Crystal record: SrBa3Au4 (P3m1)

This crystal was modelled from SrCa3Cu4 (P3m1; itself a constructed crystal) by replacing Cu by Au, then replacing Ca by Ba.

Our DFT code relaxed the cell in r2SCAN, with our DFT code's soft PAW datasets, plane waves to 500 eV, Gaussian smearing of 0.1 eV. A copy was also relaxed with the hybrid HSE06 (our DFT code) and PBEsol (our DFT code).

Computing times, on virtual CPUs of a shared AMD EPYC server
Method | k-points | One run
r2SCAN (our DFT code) | 9×9×3 | 2.2 min on 1 CPU
PBEsol (our DFT code) | 9×9×3 | 84 s on 1 CPU
LAK (VASP) | 9×9×3 | not given
MS-PBEl (VASP) | 9×9×3 | not given
HSE06 (our DFT code) | 7×7×3 | 83 s on 8 CPUs
HISS (our DFT code) | 7×7×3 | 67 s on 8 CPUs
One run is the wall time to compute the 8-atom cell from scratch, at fixed geometry with those k-points, plus any analysis of its bands, orbitals and charges, which differs between methods.

An atom moved by 1.1 Å as the cell relaxed, so its bonds may not be those that it was built with. The cell's proportions changed by 24% as it relaxed. HSE06 tends to make a metal's bands too wide and its moments too large, so a GGA is often nearer to measurement. The density of states is a broadened average over interpolated bands, and can be 20% or more from the value at the Fermi level itself.

The crystal is trigonal (P3m1). Its primitive cell in fractional coordinates:
a, b, c = 4.842, 4.842, 15.867 Å; α, β, γ = 90°, 90°, 120°
Ba 0 0 0.2432
Ba 0.3333 0.6667 0.512
Ba 0.3333 0.6667 0.7598
Au 0 0 0.6359
Au 0.3333 0.6667 0.1163
Au 0.6667 0.3333 0.1178
Au 0.6667 0.3333 0.6356
Sr 0 0 0.0065

At 0 K, PBEsol finds no imaginary vibration at the zone centre.

Formation energy (eV/atom): r2SCAN gives −0.669, HSE06 gives −0.612, PBEsol gives −0.580
Volume per atom (Å³): r2SCAN gives 40.27, HSE06 gives 40.66, PBEsol gives 38.09
Bulk modulus (GPa): r2SCAN gives 21, HSE06 gives 20, PBEsol gives 22
Density of states at E_F (states/eV per atom): r2SCAN gives 0.58, HSE06 gives 0.47, PBEsol gives 0.65
Shear modulus (GPa): r2SCAN gives 7, HSE06 gives 7, PBEsol gives 8
Debye temperature from elasticity (K): r2SCAN gives 103, HSE06 gives 97, PBEsol gives 106

It has no band gap in r2SCAN. It has none in HSE06 or HISS either.